Relaxed structures: R-3c LaAlO3(10-14) on P3221 SiO2(10-10)

2 cells of LaAlO3(10-14) on 3 of SiO2(10-10), with [1-210] along [0001]; the film is strained by +0.6% and −3.3% in the plane and +1.1% along its normal. The learned potential PET-MAD placed the film on the substrate, for up to three pairs of terminations. DFT then relaxed up to 6 Å on each side of the interface, with the rest of the substrate held and the rest of the film rigid, and the same atoms of each slab alone.

The interface (28 Al, 28 La, 174 O and 45 Si atoms), relaxed in r2SCAN+rVV10:
275
Lattice="0 5.3827 0 -14.622 0 0 0 0 53.76" pbc="T T F"
O -10.149 4.505 6.735
O -5.275 4.505 6.735
O -0.401 4.505 6.735
Si -9.779 3.753 7.986
Si -4.905 3.753 7.986
Si -0.031 3.753 7.986
O -10.487 2.419 8.528
O -5.613 2.419 8.528
O -0.739 2.419 8.528
O -13.547 4.196 9.082
O -8.673 4.196 9.082
O -3.799 4.196 9.082
O -12.494 1.178 9.672
O -7.62 1.178 9.672
O -2.746 1.178 9.672
Si -11.027 1.794 9.918
Si -6.153 1.794 9.918
Si -1.279 1.794 9.918
Si -13.462 5.38 10.194
Si -8.588 5.38 10.194
Si -3.714 5.38 10.194
O -10.067 0.599 10.424
O -5.193 0.599 10.424
O -0.319 0.599 10.424
O -11.06 2.972 11.02
O -6.186 2.972 11.02
O -1.312 2.972 11.02
O -12.926 4.76 11.577
O -8.052 4.76 11.577
O -3.178 4.76 11.577
Si -12.003 3.579 12.181
Si -7.129 3.579 12.181
Si -2.255 3.579 12.181
O -12.946 2.396 12.745
O -8.072 2.396 12.745
O -3.198 2.396 12.745
O -11.078 4.193 13.345
O -6.204 4.193 13.345
O -1.33 4.193 13.345
O -10.093 1.19 13.914
O -5.219 1.19 13.914
O -0.345 1.19 13.914
Si -13.49 1.794 14.139
Si -8.616 1.794 14.139
Si -3.742 1.794 14.139
Si -11.053 0 14.44
Si -6.179 0 14.44
Si -1.305 0 14.44
O -12.53 0.604 14.665
O -7.656 0.604 14.665
O -2.782 0.604 14.665
O -13.515 2.984 15.234
O -8.641 2.984 15.234
O -3.767 2.984 15.234
O -10.51 4.779 15.832
O -5.636 4.779 15.832
O -0.762 4.779 15.832
Si -14.449 3.588 16.4
Si -9.575 3.588 16.4
Si -4.701 3.588 16.4
O -10.51 2.398 16.968
O -5.636 2.398 16.968
O -0.762 2.398 16.968
O -13.515 4.193 17.566
O -8.641 4.193 17.566
O -3.767 4.193 17.566
O -12.53 1.19 18.135
O -7.656 1.19 18.135
O -2.782 1.19 18.135
Si -11.053 1.794 18.36
Si -6.179 1.794 18.36
Si -1.305 1.794 18.36
Si -13.49 0 18.661
Si -8.616 0 18.661
Si -3.742 0 18.661
O -10.093 0.604 18.887
O -5.219 0.604 18.887
O -0.345 0.604 18.887
O -11.078 2.984 19.455
O -6.204 2.984 19.455
O -1.33 2.984 19.455
O -12.947 4.779 20.053
O -8.073 4.779 20.053
O -3.199 4.779 20.053
Si -12.012 3.588 20.621
Si -7.138 3.588 20.621
Si -2.264 3.588 20.621
O -12.947 2.398 21.189
O -8.073 2.398 21.189
O -3.199 2.398 21.189
O -11.078 4.193 21.787
O -6.204 4.193 21.787
O -1.33 4.193 21.787
O -10.093 1.19 22.356
O -5.219 1.19 22.356
O -0.345 1.19 22.356
Si -13.49 1.794 22.581
Si -8.616 1.794 22.581
Si -3.742 1.794 22.581
Si -11.05 0.009 22.857
Si -6.165 0.008 22.861
Si -1.274 5.369 22.909
O -12.531 0.589 23.093
O -7.654 0.592 23.077
O -2.753 0.615 23.121
O -13.529 2.942 23.694
O -3.908 2.917 23.7
O -8.656 2.874 23.834
O -10.373 4.834 24.181
O -5.554 4.851 24.229
O -0.657 4.777 24.293
Si -14.36 3.586 24.919
Si -4.648 3.7 24.885
Si -9.369 3.851 24.924
O -0.682 2.518 25.673
O -8.286 4.722 25.795
O -5.754 3.034 25.886
O -3.391 4.016 25.857
O -13.194 4.051 25.945
O -10.328 3.138 26.014
O -11.601 0.831 26.073
O -4.43 0.908 26.144
O -2.019 0.624 26.869
Si -10.795 1.924 26.942
Si -12.649 5.25 26.864
Si -3.431 5.25 26.884
Si -0.735 1.595 27.017
Si -5.394 1.887 26.952
Si -8.142 0.196 27.147
O -13.922 0.837 27.111
O -6.803 1.116 27.281
O -9.368 1.241 27.398
O -11.581 2.191 28.327
O -11.969 4.848 28.286
O -4.07 4.889 28.338
O -4.713 2.21 28.382
O -0.856 2.363 28.402
O -8.141 4.801 28.541
O -0.813 5.118 28.958
Al -11.769 3.513 29.67
Al -4.422 3.527 29.71
La -13.646 0.835 29.782
O -9.9 3.434 29.82
O -6.29 3.645 29.832
Al -0.799 3.553 29.795
La -10.007 0.813 29.908
La -6.185 0.765 29.905
La -2.534 0.858 29.856
O -13.564 3.458 29.93
Al -8.106 3.609 29.924
O -2.647 3.338 29.993
O -8.028 2.032 30.91
O -0.721 2.019 31.113
O -11.737 2.159 31.146
O -11.67 4.892 31.051
O -4.424 4.91 31.068
O -4.598 2.175 31.169
O -8.182 4.8 31.266
O -0.844 4.671 31.419
La -13.592 3.476 32.449
O -13.567 0.692 32.529
O -6.293 0.696 32.5
Al -11.766 0.802 32.506
Al -8.106 0.789 32.54
Al -4.45 0.805 32.513
Al -0.785 0.781 32.55
O -9.919 0.927 32.498
O -2.638 0.918 32.524
La -9.984 3.483 32.521
La -6.227 3.499 32.517
La -2.607 3.476 32.492
O -8.021 2.233 33.752
O -0.708 2.223 33.802
O -11.649 4.791 33.796
O -4.402 4.788 33.798
O -11.82 2.106 33.897
O -4.567 2.1 33.905
O -8.191 4.915 33.94
O -0.881 4.947 33.997
La -13.594 0.795 35.216
La -9.939 0.814 35.215
La -6.283 0.795 35.216
La -2.628 0.814 35.215
O -9.939 3.357 35.205
O -2.628 3.357 35.205
Al -11.765 3.495 35.215
Al -8.109 3.495 35.215
Al -4.454 3.495 35.215
Al -0.798 3.495 35.215
O -13.59 3.633 35.223
O -6.279 3.633 35.223
O -8.027 2.099 36.51
O -0.716 2.099 36.51
O -11.668 4.895 36.511
O -4.357 4.895 36.511
O -11.852 2.2 36.617
O -4.541 2.2 36.617
O -8.21 4.785 36.619
O -0.899 4.785 36.619
O -13.601 0.665 37.903
O -6.29 0.665 37.903
Al -11.772 0.804 37.913
Al -8.116 0.803 37.914
Al -4.461 0.804 37.913
Al -0.805 0.803 37.914
O -9.942 0.942 37.921
O -2.631 0.942 37.921
La -13.601 3.506 37.913
La -9.946 3.486 37.914
La -6.29 3.506 37.913
La -2.635 3.486 37.914
O -8.02 2.203 39.209
O -0.709 2.203 39.209
O -11.69 4.79 39.208
O -4.379 4.79 39.208
O -11.872 2.094 39.318
O -4.561 2.094 39.318
O -8.204 4.891 39.316
O -0.892 4.891 39.316
La -13.608 0.795 40.612
La -9.953 0.814 40.611
La -6.297 0.795 40.612
La -2.642 0.814 40.611
O -9.953 3.357 40.601
O -2.642 3.357 40.601
Al -11.779 3.495 40.612
Al -8.123 3.495 40.612
Al -4.468 3.495 40.612
Al -0.812 3.495 40.612
O -13.604 3.633 40.619
O -6.293 3.633 40.619
O -8.049 2.143 41.949
O -0.738 2.143 41.949
O -8.197 4.84 41.948
O -0.886 4.84 41.948
O -11.702 4.907 41.882
O -4.391 4.907 41.882
O -11.853 2.206 42.015
O -4.542 2.206 42.015
O -13.607 0.735 43.322
O -6.296 0.735 43.322
Al -11.778 0.813 43.313
Al -8.127 0.803 43.312
Al -4.466 0.813 43.313
Al -0.816 0.803 43.312
O -9.952 0.913 43.298
O -2.641 0.913 43.298
La -13.62 3.479 43.298
La -9.951 3.465 43.271
La -6.309 3.479 43.298
La -2.64 3.465 43.271
O -11.726 4.745 44.504
O -4.415 4.745 44.504
O -8.178 4.777 44.541
O -0.867 4.777 44.541
O -8.094 2.163 44.728
O -0.783 2.163 44.728
O -11.807 2.133 44.773
O -4.496 2.133 44.773
La -9.951 0.799 46.036
La -2.64 0.799 46.036
Al -11.772 3.678 45.977
Al -8.132 3.692 45.991
Al -4.461 3.678 45.977
Al -0.821 3.692 45.991
La -13.613 0.791 46.055
La -6.302 0.791 46.055
O -9.948 3.293 46.226
O -2.637 3.293 46.226
O -13.612 3.352 46.2
O -6.301 3.352 46.2
O -11.776 5.198 47.025
O -4.465 5.198 47.025
O -8.132 5.207 47.053
O -0.821 5.207 47.053

The strained slab of R-3c LaAlO3(10-14) alone (28 Al, 28 La and 84 O atoms), relaxed in r2SCAN+rVV10:
140
Lattice="0 5.3827 0 -14.622 0 0 0 0 32" pbc="T T F"
O -11.755 5.201 6.851
O -8.11 5.193 6.883
O -4.444 5.201 6.851
O -0.799 5.194 6.883
O -9.938 3.3 7.689
O -2.626 3.3 7.689
O -13.584 3.375 7.732
O -6.273 3.375 7.733
La -13.584 0.805 7.822
La -9.935 0.81 7.843
La -6.273 0.805 7.821
La -2.624 0.81 7.843
Al -11.749 3.703 7.918
Al -8.116 3.688 7.933
Al -4.438 3.703 7.918
Al -0.805 3.688 7.933
O -8.077 2.138 9.119
O -0.766 2.138 9.12
O -11.791 2.17 9.165
O -4.48 2.17 9.165
O -8.178 4.748 9.406
O -0.866 4.748 9.406
O -11.688 4.787 9.363
O -4.377 4.786 9.363
O -13.591 0.73 10.563
O -6.28 0.73 10.563
Al -11.76 0.807 10.594
Al -8.108 0.818 10.593
Al -4.449 0.807 10.594
Al -0.796 0.818 10.593
O -9.933 0.937 10.617
O -2.622 0.937 10.616
La -13.58 3.484 10.596
La -9.939 3.471 10.631
La -6.269 3.484 10.596
La -2.628 3.471 10.631
O -8.013 2.219 11.884
O -0.702 2.219 11.884
O -11.856 2.15 11.953
O -4.545 2.15 11.953
O -11.691 4.848 11.96
O -4.38 4.848 11.96
O -8.179 4.92 12.031
O -0.868 4.92 12.032
La -13.593 0.8 13.303
La -9.938 0.819 13.303
La -6.282 0.8 13.303
La -2.627 0.819 13.303
O -9.938 3.361 13.293
O -2.627 3.361 13.293
Al -11.763 3.499 13.303
Al -8.108 3.5 13.303
Al -4.452 3.499 13.303
Al -0.797 3.5 13.303
O -13.589 3.638 13.311
O -6.278 3.638 13.311
O -8.026 2.103 14.598
O -0.715 2.103 14.598
O -11.667 4.899 14.598
O -4.356 4.899 14.598
O -11.851 2.204 14.705
O -4.54 2.204 14.705
O -8.208 4.79 14.707
O -0.897 4.79 14.707
O -13.6 0.67 15.991
O -6.289 0.67 15.991
Al -11.77 0.808 16.001
Al -8.115 0.808 16.001
Al -4.459 0.808 16.001
Al -0.804 0.808 16.001
O -9.941 0.946 16.009
O -2.63 0.946 16.009
La -13.6 3.51 16.001
La -9.944 3.491 16.002
La -6.289 3.51 16.001
La -2.634 3.491 16.002
O -8.018 2.208 17.297
O -0.707 2.208 17.297
O -11.688 4.795 17.296
O -4.377 4.795 17.296
O -11.871 2.098 17.405
O -4.56 2.098 17.405
O -8.202 4.896 17.403
O -0.891 4.896 17.403
La -13.607 0.8 18.7
La -9.952 0.819 18.699
La -6.296 0.8 18.7
La -2.641 0.819 18.699
O -9.952 3.361 18.689
O -2.641 3.361 18.689
Al -11.777 3.499 18.7
Al -8.122 3.5 18.699
Al -4.466 3.499 18.7
Al -0.811 3.5 18.699
O -13.603 3.638 18.707
O -6.292 3.638 18.707
O -8.048 2.147 20.037
O -0.737 2.147 20.037
O -8.196 4.845 20.036
O -0.885 4.845 20.036
O -11.701 4.912 19.97
O -4.39 4.912 19.97
O -11.851 2.21 20.103
O -4.541 2.21 20.103
O -13.606 0.739 21.409
O -6.295 0.739 21.409
Al -11.776 0.818 21.401
Al -8.125 0.807 21.4
Al -4.465 0.818 21.401
Al -0.814 0.807 21.4
O -9.951 0.917 21.386
O -2.64 0.917 21.386
La -13.618 3.484 21.386
La -9.949 3.47 21.358
La -6.307 3.484 21.386
La -2.638 3.47 21.358
O -11.725 4.749 22.592
O -4.414 4.749 22.592
O -8.177 4.781 22.629
O -0.866 4.781 22.629
O -8.093 2.168 22.816
O -0.781 2.168 22.816
O -11.806 2.138 22.861
O -4.495 2.138 22.861
La -13.612 0.795 24.143
La -9.95 0.804 24.124
La -6.301 0.795 24.143
La -2.639 0.804 24.124
Al -11.771 3.683 24.064
Al -8.131 3.696 24.079
Al -4.46 3.683 24.064
Al -0.82 3.696 24.079
O -9.947 3.298 24.314
O -2.636 3.298 24.314
O -13.611 3.356 24.287
O -6.3 3.356 24.287
O -11.775 5.203 25.113
O -8.13 5.211 25.14
O -4.464 5.203 25.113
O -0.819 5.211 25.14

The interface (28 Al, 28 La, 174 O and 45 Si atoms), relaxed in r2SCAN+rVV10:
275
Lattice="0 5.3827 0 -14.622 0 0 0 0 53.76" pbc="T T F"
O -10.149 4.505 6.735
O -5.275 4.505 6.735
O -0.401 4.505 6.735
Si -9.779 3.753 7.987
Si -4.905 3.753 7.987
Si -0.031 3.753 7.987
O -10.487 2.419 8.529
O -5.613 2.419 8.529
O -0.739 2.419 8.529
O -13.547 4.196 9.082
O -8.673 4.196 9.082
O -3.799 4.196 9.082
O -12.494 1.178 9.673
O -7.62 1.178 9.673
O -2.746 1.178 9.673
Si -11.027 1.794 9.918
Si -6.153 1.794 9.918
Si -1.279 1.794 9.918
Si -13.462 5.38 10.194
Si -8.588 5.38 10.194
Si -3.714 5.38 10.194
O -10.067 0.599 10.425
O -5.193 0.599 10.425
O -0.319 0.599 10.425
O -11.06 2.972 11.021
O -6.186 2.972 11.021
O -1.312 2.972 11.021
O -12.926 4.76 11.578
O -8.052 4.76 11.578
O -3.178 4.76 11.578
Si -12.003 3.579 12.181
Si -7.129 3.579 12.181
Si -2.255 3.579 12.181
O -12.946 2.396 12.745
O -8.072 2.396 12.745
O -3.198 2.396 12.745
O -11.078 4.193 13.346
O -6.204 4.193 13.346
O -1.33 4.193 13.346
O -10.093 1.19 13.914
O -5.219 1.19 13.914
O -0.345 1.19 13.914
Si -13.49 1.794 14.14
Si -8.616 1.794 14.14
Si -3.742 1.794 14.14
Si -11.053 0 14.44
Si -6.179 0 14.44
Si -1.305 0 14.44
O -12.53 0.604 14.666
O -7.656 0.604 14.666
O -2.782 0.604 14.666
O -13.515 2.984 15.234
O -8.641 2.984 15.234
O -3.767 2.984 15.234
O -10.51 4.779 15.832
O -5.636 4.779 15.832
O -0.762 4.779 15.832
Si -14.449 3.588 16.401
Si -9.575 3.588 16.401
Si -4.701 3.588 16.401
O -10.51 2.398 16.969
O -5.636 2.398 16.969
O -0.762 2.398 16.969
O -13.515 4.193 17.567
O -8.641 4.193 17.567
O -3.767 4.193 17.567
O -12.53 1.19 18.135
O -7.656 1.19 18.135
O -2.782 1.19 18.135
Si -11.053 1.794 18.361
Si -6.179 1.794 18.361
Si -1.305 1.794 18.361
Si -13.49 0 18.661
Si -8.616 0 18.661
Si -3.742 0 18.661
O -10.093 0.604 18.887
O -5.219 0.604 18.887
O -0.345 0.604 18.887
O -11.078 2.984 19.455
O -6.204 2.984 19.455
O -1.33 2.984 19.455
O -12.947 4.779 20.053
O -8.073 4.779 20.053
O -3.199 4.779 20.053
Si -12.012 3.588 20.622
Si -7.138 3.588 20.622
Si -2.264 3.588 20.622
O -12.947 2.398 21.19
O -8.073 2.398 21.19
O -3.199 2.398 21.19
O -11.078 4.193 21.788
O -6.204 4.193 21.788
O -1.33 4.193 21.788
O -10.093 1.19 22.356
O -5.219 1.19 22.356
O -0.345 1.19 22.356
Si -13.49 1.794 22.582
Si -8.616 1.794 22.582
Si -3.742 1.794 22.582
Si -6.19 0.02 22.84
Si -11.032 5.382 22.878
Si -1.27 5.369 22.909
O -12.514 0.6 23.104
O -7.676 0.57 23.055
O -2.756 0.61 23.104
O -13.604 2.937 23.686
O -8.627 2.877 23.763
O -3.846 2.89 23.816
O -10.328 4.799 24.194
O -5.551 4.891 24.194
O -0.679 4.782 24.305
Si -14.421 3.554 24.931
Si -9.447 3.666 24.901
Si -4.597 3.838 24.902
O -0.831 2.582 25.719
O -10.444 2.806 25.806
O -3.561 4.671 25.833
O -5.622 3.147 25.931
O -8.336 4.18 25.94
O -13.219 3.832 25.979
O -11.636 0.628 26.056
O -6.988 0.944 26.078
O -13.998 0.707 26.732
Si -12.717 5.092 26.833
Si -7.998 0.006 26.92
Si -10.723 1.653 26.877
Si -6.138 2.021 26.921
Si -0.641 1.636 27.043
Si -3.55 0.168 27.176
O -2.143 0.965 27.226
O -9.341 0.862 27.275
O -4.738 1.294 27.412
O -7.02 2.325 28.232
O -11.947 4.746 28.224
O -11.273 2.084 28.341
O -7.415 4.985 28.373
O -0.348 2.319 28.454
O -3.762 4.764 28.559
O -0.255 5.075 28.891
Al -11.299 3.509 29.6
Al -7.51 3.541 29.608
O -9.399 3.623 29.557
La -9.422 0.811 29.826
La -13.127 0.856 29.837
Al -0.263 3.548 29.802
La -5.737 0.793 29.906
La -1.943 0.775 29.934
O -5.661 3.542 29.933
O -13.066 3.307 30.041
O -2.106 3.435 30.006
Al -3.868 3.607 29.993
O -7.658 2.133 30.979
O -11.217 4.908 30.987
O -3.925 2.073 31.053
O -11.034 2.182 31.102
O -7.541 4.86 31.07
O -0.321 2.067 31.197
O -3.92 4.85 31.283
O -0.236 4.744 31.364
La -9.407 3.512 32.42
O -9.379 0.684 32.483
Al -11.196 0.832 32.477
Al -7.58 0.794 32.49
Al -3.908 0.825 32.545
O -13.01 0.912 32.489
O -5.764 0.922 32.467
La -13.028 3.492 32.474
La -5.758 3.502 32.519
La -2.023 3.488 32.538
O -2.087 0.748 32.6
Al -0.234 0.787 32.57
O -11.099 2.175 33.819
O -7.653 2.156 33.823
O -3.871 2.223 33.799
O -7.469 4.829 33.814
O -11.273 4.854 33.832
O -0.302 2.151 33.894
O -4.023 4.912 33.928
O -0.158 4.866 33.913
La -13.044 0.824 35.209
La -9.389 0.805 35.209
La -5.733 0.824 35.209
La -2.078 0.805 35.209
O -13.044 3.367 35.199
O -5.733 3.367 35.199
Al -11.215 3.505 35.209
Al -7.559 3.505 35.209
Al -3.903 3.505 35.209
Al -0.248 3.505 35.209
O -9.385 3.643 35.217
O -2.074 3.643 35.217
O -11.133 2.108 36.504
O -3.822 2.108 36.504
O -7.463 4.904 36.504
O -0.152 4.904 36.504
O -7.646 2.209 36.611
O -0.335 2.209 36.611
O -11.315 4.795 36.613
O -4.004 4.795 36.613
O -9.396 0.675 37.897
O -2.085 0.675 37.897
Al -11.221 0.813 37.907
Al -7.566 0.814 37.907
Al -3.91 0.813 37.907
Al -0.255 0.814 37.907
O -13.047 0.952 37.915
O -5.736 0.952 37.915
La -13.051 3.496 37.908
La -9.396 3.516 37.907
La -5.74 3.496 37.908
La -2.085 3.516 37.907
O -11.125 2.213 39.202
O -3.814 2.213 39.202
O -7.484 4.8 39.202
O -0.173 4.8 39.202
O -7.666 2.103 39.311
O -0.355 2.103 39.311
O -11.309 4.901 39.309
O -3.998 4.901 39.309
La -13.058 0.824 40.605
La -9.403 0.805 40.606
La -5.747 0.824 40.605
La -2.092 0.805 40.606
O -13.058 3.367 40.595
O -5.747 3.367 40.595
Al -11.228 3.505 40.605
Al -7.573 3.505 40.605
Al -3.917 3.505 40.605
Al -0.262 3.505 40.605
O -9.399 3.643 40.613
O -2.088 3.643 40.613
O -7.643 2.114 41.898
O -0.332 2.114 41.898
O -11.31 4.894 41.898
O -3.999 4.894 41.898
O -11.157 2.192 41.992
O -3.846 2.192 41.992
O -7.491 4.817 41.994
O -0.18 4.817 41.994
O -9.397 0.716 43.298
O -2.086 0.716 43.298
Al -11.226 0.8 43.304
Al -7.57 0.826 43.304
Al -3.915 0.8 43.304
Al -0.259 0.826 43.304
O -13.052 0.909 43.313
O -5.741 0.909 43.313
La -13.058 3.497 43.285
La -9.403 3.516 43.282
La -5.747 3.497 43.285
La -2.092 3.516 43.282
O -7.623 2.27 44.464
O -0.312 2.27 44.464
O -11.271 4.739 44.464
O -3.96 4.739 44.464
O -11.175 2.107 44.832
O -3.864 2.107 44.832
O -7.526 4.901 44.834
O -0.215 4.901 44.834
La -13.044 0.827 46.045
La -9.389 0.804 46.047
La -5.733 0.827 46.045
La -2.078 0.804 46.047
Al -7.57 3.269 45.964
Al -0.259 3.269 45.964
Al -11.223 3.74 45.964
Al -3.912 3.74 45.964
O -13.044 3.458 46.118
O -9.388 3.55 46.13
O -5.733 3.458 46.118
O -2.077 3.55 46.13
O -11.241 5.229 47.05
O -3.93 5.229 47.05
O -7.583 1.778 47.051
O -0.272 1.778 47.051

The strained slab of R-3c LaAlO3(10-14) alone (28 Al, 28 La and 84 O atoms), relaxed in r2SCAN+rVV10:
140
Lattice="0 5.3827 0 -14.622 0 0 0 0 32" pbc="T T F"
O -11.217 1.796 6.847
O -3.906 1.796 6.847
O -7.565 5.221 6.847
O -0.254 5.221 6.847
La -13.065 0.825 7.836
La -9.41 0.809 7.839
La -5.754 0.825 7.836
La -2.099 0.809 7.839
O -13.064 3.468 7.78
O -9.408 3.547 7.79
O -5.753 3.468 7.78
O -2.097 3.547 7.79
Al -11.231 3.273 7.932
Al -3.92 3.273 7.932
Al -7.573 3.743 7.932
Al -0.262 3.743 7.932
O -7.614 2.106 9.049
O -0.303 2.106 9.049
O -11.277 4.91 9.049
O -3.966 4.91 9.048
O -11.186 2.277 9.431
O -3.875 2.277 9.431
O -7.522 4.739 9.431
O -0.211 4.738 9.431
O -9.401 0.718 10.578
O -2.09 0.718 10.578
Al -11.227 0.834 10.594
Al -7.572 0.798 10.594
Al -3.915 0.834 10.594
Al -0.261 0.798 10.594
O -13.056 0.913 10.593
O -5.745 0.913 10.593
La -13.055 3.5 10.608
La -9.399 3.516 10.606
La -5.744 3.5 10.608
La -2.088 3.516 10.606
O -7.653 2.197 11.9
O -0.342 2.197 11.9
O -11.298 4.818 11.901
O -3.987 4.817 11.901
O -11.137 2.119 12.002
O -3.826 2.119 12.002
O -7.493 4.896 12.002
O -0.182 4.896 12.002
La -13.054 0.826 13.301
La -9.398 0.806 13.302
La -5.743 0.826 13.301
La -2.087 0.806 13.302
O -13.054 3.368 13.291
O -5.743 3.368 13.291
Al -11.224 3.507 13.301
Al -7.568 3.506 13.301
Al -3.913 3.507 13.301
Al -0.257 3.506 13.301
O -9.394 3.644 13.309
O -2.083 3.644 13.309
O -11.142 2.11 14.596
O -3.831 2.11 14.596
O -7.472 4.906 14.597
O -0.161 4.906 14.597
O -7.656 2.211 14.703
O -0.345 2.211 14.703
O -11.324 4.796 14.705
O -4.013 4.796 14.705
O -9.405 0.677 15.989
O -2.094 0.677 15.989
Al -11.231 0.815 16
Al -7.575 0.815 15.999
Al -3.92 0.815 16
Al -0.264 0.815 15.999
O -13.057 0.953 16.007
O -5.746 0.953 16.007
La -13.061 3.498 16
La -9.405 3.517 15.999
La -5.75 3.498 16
La -2.094 3.517 15.999
O -11.135 2.215 17.295
O -3.824 2.215 17.295
O -7.493 4.801 17.294
O -0.182 4.801 17.294
O -7.676 2.105 17.404
O -0.365 2.105 17.404
O -11.318 4.902 17.402
O -4.007 4.902 17.402
La -13.068 0.826 18.697
La -9.412 0.806 18.698
La -5.757 0.826 18.697
La -2.101 0.806 18.698
O -13.068 3.368 18.687
O -5.757 3.368 18.687
Al -11.238 3.507 18.698
Al -7.582 3.506 18.698
Al -3.927 3.507 18.698
Al -0.271 3.506 18.698
O -9.408 3.644 18.705
O -2.097 3.644 18.705
O -7.653 2.115 19.991
O -0.342 2.115 19.991
O -11.319 4.895 19.991
O -4.008 4.895 19.991
O -11.166 2.193 20.084
O -3.855 2.193 20.084
O -7.5 4.818 20.086
O -0.189 4.818 20.086
O -9.406 0.718 21.391
O -2.095 0.718 21.391
Al -11.236 0.802 21.396
Al -7.58 0.828 21.397
Al -3.925 0.802 21.396
Al -0.269 0.828 21.397
O -13.062 0.91 21.406
O -5.751 0.91 21.406
La -13.068 3.498 21.377
La -9.413 3.518 21.374
La -5.757 3.498 21.377
La -2.102 3.518 21.374
O -7.633 2.271 22.556
O -0.322 2.271 22.556
O -11.28 4.74 22.556
O -3.97 4.74 22.556
O -11.184 2.109 22.925
O -3.873 2.109 22.925
O -7.535 4.903 22.927
O -0.224 4.903 22.927
La -13.053 0.828 24.137
La -9.399 0.805 24.139
La -5.742 0.828 24.137
La -2.088 0.805 24.139
Al -7.579 3.271 24.056
Al -0.268 3.271 24.056
Al -11.232 3.741 24.056
Al -3.921 3.741 24.056
O -13.054 3.46 24.211
O -5.743 3.46 24.211
O -9.397 3.551 24.223
O -2.086 3.551 24.223
O -7.593 1.78 25.143
O -0.282 1.78 25.143
O -11.25 5.231 25.142
O -3.939 5.231 25.142
